Relaxed structures: P4/nmm Bi2OS2(001) on Fm-3m CaF2(110)

4 cells of Bi2OS2(001) on 3 of CaF2(110), with [110] along [001]; the film is strained by +3.0% and −2.9% in the plane and +0.4% along its normal. The learned potential PET-MAD placed the film on the substrate, for up to three pairs of terminations. DFT then relaxed up to 6 Å on each side of the interface, with the rest of the substrate held and the rest of the film rigid, and the same atoms of each slab alone.

The interface (32 Bi, 30 Ca, 60 F, 16 O and 32 S atoms), relaxed in r2SCAN+rVV10:
170
Lattice="0 5.4269 0 -11.5121 0 0 0 0 60.48" pbc="T T F"
F -11.509 1.426 7.806
F -7.672 1.426 7.806
F -3.835 1.426 7.806
F -11.509 4 7.814
F -7.671 4 7.814
F -3.834 4 7.814
Ca -9.591 2.713 7.994
Ca -5.753 2.713 7.994
Ca -1.916 2.713 7.994
Ca -11.511 0 9.665
Ca -7.673 0 9.665
Ca -3.836 0 9.665
F -9.591 1.349 9.768
F -5.754 1.349 9.768
F -1.917 1.349 9.768
F -9.591 4.078 9.77
F -5.754 4.078 9.77
F -1.916 4.078 9.77
F -11.511 1.355 11.651
F -7.673 1.355 11.651
F -3.836 1.355 11.651
Ca -9.593 2.713 11.687
Ca -5.755 2.713 11.687
Ca -1.918 2.713 11.687
F -7.674 4.071 11.653
F -3.836 4.071 11.653
F 0.001 4.071 11.653
Ca -7.675 0 13.581
Ca -3.837 0 13.581
Ca 0 0 13.581
F -9.593 1.357 13.581
F -5.756 1.357 13.581
F -1.919 1.357 13.581
F -9.593 4.07 13.581
F -5.756 4.07 13.581
F -1.919 4.07 13.581
F -7.675 1.357 15.5
F -3.837 1.357 15.5
F 0 1.357 15.5
Ca -9.593 2.713 15.5
Ca -5.756 2.713 15.5
Ca -1.919 2.713 15.5
F -7.675 4.07 15.5
F -3.837 4.07 15.5
F 0 4.07 15.5
Ca -7.675 0 17.419
Ca -3.837 0 17.419
Ca 0 0 17.419
F -9.593 1.357 17.419
F -5.756 1.357 17.419
F -1.919 1.357 17.419
F -9.593 4.07 17.419
F -5.756 4.07 17.419
F -1.919 4.07 17.419
F -7.675 1.357 19.337
F -3.837 1.357 19.337
F 0 1.357 19.337
Ca -9.593 2.713 19.337
Ca -5.756 2.713 19.337
Ca -1.919 2.713 19.337
F -7.675 4.07 19.337
F -3.837 4.07 19.337
F 0 4.07 19.337
Ca -7.665 0.001 21.234
Ca -3.846 0.001 21.237
Ca -0.002 0 21.207
F -9.584 1.356 21.251
F -5.756 1.363 21.267
F -1.929 1.357 21.253
F -9.586 4.073 21.25
F -5.757 4.067 21.268
F -1.926 4.072 21.254
F -0.001 1.365 23.099
F -11.51 4.054 23.104
F -7.669 1.369 23.158
F -3.843 1.37 23.162
Ca -9.59 2.713 23.209
Ca -1.923 2.714 23.222
F -7.677 4.068 23.157
F -3.839 4.068 23.159
Ca -5.756 2.721 23.272
Ca -11.507 5.419 24.859
Ca -7.708 0.007 24.955
Ca -3.81 0.009 24.961
F -9.627 1.315 25.057
F -5.757 1.294 25.141
F -1.886 1.307 25.068
F -9.611 4.106 25.079
F -1.904 4.123 25.073
F -5.755 4.158 25.115
S -8.654 0.077 27.904
S -0.107 2.804 27.87
S -3.028 0.077 27.966
Bi -8.968 2.796 28.14
S -5.856 2.796 28.171
Bi -3.201 2.793 28.22
Bi -0.336 0.091 28.307
Bi -6.015 0.089 28.355
S -8.904 2.796 30.662
S -3.061 2.796 30.718
S -5.989 0.085 30.833
S -0.246 0.086 30.756
Bi -8.862 0.084 32.09
Bi -3.106 0.084 32.09
Bi -5.984 2.797 32.09
Bi -0.228 2.797 32.09
O -10.3 1.441 33.342
O -7.423 1.442 33.342
O -4.544 1.441 33.342
O -1.667 1.442 33.342
O -10.302 4.155 33.342
O -7.422 4.154 33.342
O -4.545 4.155 33.342
O -1.666 4.154 33.342
Bi -5.978 0.087 34.595
Bi -0.221 0.087 34.595
Bi -8.855 2.801 34.595
Bi -3.099 2.801 34.595
S -8.861 0.086 35.957
S -3.105 0.086 35.957
S -5.983 2.799 35.957
S -0.227 2.799 35.957
Bi -8.858 0.087 38.463
Bi -3.102 0.087 38.463
Bi -5.98 2.8 38.463
Bi -0.224 2.8 38.463
S -5.991 0.087 38.843
S -0.235 0.087 38.843
S -8.869 2.801 38.843
S -3.113 2.801 38.843
S -8.864 0.085 41.808
S -3.108 0.085 41.808
S -5.986 2.798 41.808
S -0.23 2.798 41.808
Bi -5.982 0.082 42.189
Bi -0.226 0.082 42.189
Bi -8.86 2.796 42.189
Bi -3.104 2.796 42.189
S -5.984 0.085 44.695
S -0.227 0.085 44.695
S -8.861 2.798 44.695
S -3.106 2.798 44.695
Bi -8.862 0.084 46.059
Bi -3.106 0.084 46.059
Bi -5.984 2.797 46.059
Bi -0.228 2.797 46.059
O -10.3 1.441 47.311
O -7.423 1.442 47.311
O -4.544 1.441 47.311
O -1.667 1.442 47.311
O -10.302 4.155 47.311
O -7.422 4.154 47.311
O -4.545 4.155 47.311
O -1.666 4.154 47.311
Bi -5.978 0.087 48.564
Bi -0.221 0.087 48.564
Bi -8.855 2.801 48.564
Bi -3.099 2.801 48.564
S -8.861 0.088 49.907
S -3.105 0.088 49.907
S -5.983 2.801 49.907
S -0.227 2.801 49.907
Bi -8.868 0.086 52.393
Bi -3.112 0.086 52.393
Bi -5.99 2.799 52.393
Bi -0.234 2.799 52.393
S -6.002 0.086 52.76
S -0.246 0.086 52.76
S -8.88 2.8 52.76
S -3.124 2.8 52.76

The strained slab of P4/nmm Bi2OS2(001) alone (32 Bi, 16 O and 32 S atoms), relaxed in r2SCAN+rVV10:
80
Lattice="0 5.4269 0 -11.5121 0 0 0 0 38.4" pbc="T T F"
S -8.656 0.09 6.749
S -5.779 2.802 6.748
S -2.901 0.088 6.751
S -0.024 2.8 6.75
Bi -5.998 0.09 7.141
Bi -0.243 0.088 7.142
Bi -8.877 2.804 7.14
Bi -3.122 2.803 7.144
S -5.963 0.085 9.631
S -0.206 0.085 9.633
S -8.843 2.8 9.631
S -3.086 2.8 9.634
Bi -8.844 0.085 10.982
Bi -3.088 0.085 10.982
Bi -5.966 2.798 10.982
Bi -0.21 2.798 10.982
O -10.282 1.442 12.235
O -7.405 1.443 12.235
O -4.526 1.442 12.235
O -1.649 1.443 12.235
O -10.283 4.156 12.235
O -7.404 4.155 12.235
O -4.527 4.156 12.235
O -1.648 4.155 12.235
Bi -5.959 0.088 13.487
Bi -0.203 0.088 13.487
Bi -8.837 2.802 13.487
Bi -3.081 2.802 13.487
S -8.843 0.087 14.849
S -3.087 0.087 14.849
S -5.965 2.8 14.849
S -0.209 2.8 14.849
Bi -8.84 0.088 17.355
Bi -3.084 0.088 17.355
Bi -5.962 2.801 17.355
Bi -0.206 2.801 17.355
S -5.973 0.088 17.735
S -0.217 0.088 17.735
S -8.851 2.802 17.735
S -3.095 2.802 17.735
S -8.846 0.086 20.7
S -3.09 0.086 20.7
S -5.968 2.799 20.7
S -0.212 2.799 20.7
Bi -5.964 0.083 21.081
Bi -0.208 0.083 21.081
Bi -8.842 2.797 21.081
Bi -3.086 2.797 21.081
S -5.965 0.085 23.588
S -0.209 0.085 23.588
S -8.843 2.799 23.588
S -3.087 2.799 23.588
Bi -8.844 0.085 24.951
Bi -3.088 0.085 24.951
Bi -5.966 2.798 24.951
Bi -0.21 2.798 24.951
O -10.282 1.442 26.203
O -7.405 1.443 26.204
O -4.526 1.442 26.203
O -1.649 1.443 26.204
O -10.283 4.156 26.204
O -7.404 4.155 26.203
O -4.527 4.156 26.204
O -1.648 4.155 26.203
Bi -5.959 0.088 27.456
Bi -0.203 0.088 27.456
Bi -8.837 2.802 27.456
Bi -3.081 2.802 27.456
S -8.843 0.089 28.799
S -3.087 0.089 28.799
S -5.965 2.802 28.799
S -0.209 2.802 28.799
Bi -8.85 0.087 31.285
Bi -3.094 0.087 31.285
Bi -5.972 2.8 31.285
Bi -0.216 2.8 31.285
S -5.984 0.087 31.652
S -0.228 0.087 31.652
S -8.862 2.801 31.652
S -3.106 2.801 31.652
